Relaxed surfaces of MoO3 (P21/m)

Miller indices refer to the conventional cell with roughly a = 3.9 Å, b = 3.7 Å, c = 7.4 Å, beta = 103.4°. A slab's termination, or an adsorbate's site, needn't be the most stable one. Unless it was free, the lattice is the bulk crystal's, which may come from another functional.

A (001) slab (4 Mo and 12 O atoms), relaxed in r2SCAN+U:
16
Lattice="3.681 0 0 0 3.9109 0 0 0 28.0263" pbc="T T F"
O 2.761 3.785 7.29
Mo 2.761 3.618 8.947
O 2.761 1.882 9.167
O 0.92 0 9.489
O 2.761 0 11.333
O 0.92 2.027 11.652
Mo 0.92 0.294 11.874
O 0.92 0.128 13.533
O 2.761 2.085 14.493
Mo 2.761 1.919 16.153
O 2.761 0.187 16.374
O 0.92 2.213 16.693
O 2.761 2.214 18.538
O 0.92 0.331 18.86
Mo 0.92 2.507 19.079
O 0.92 2.34 20.736
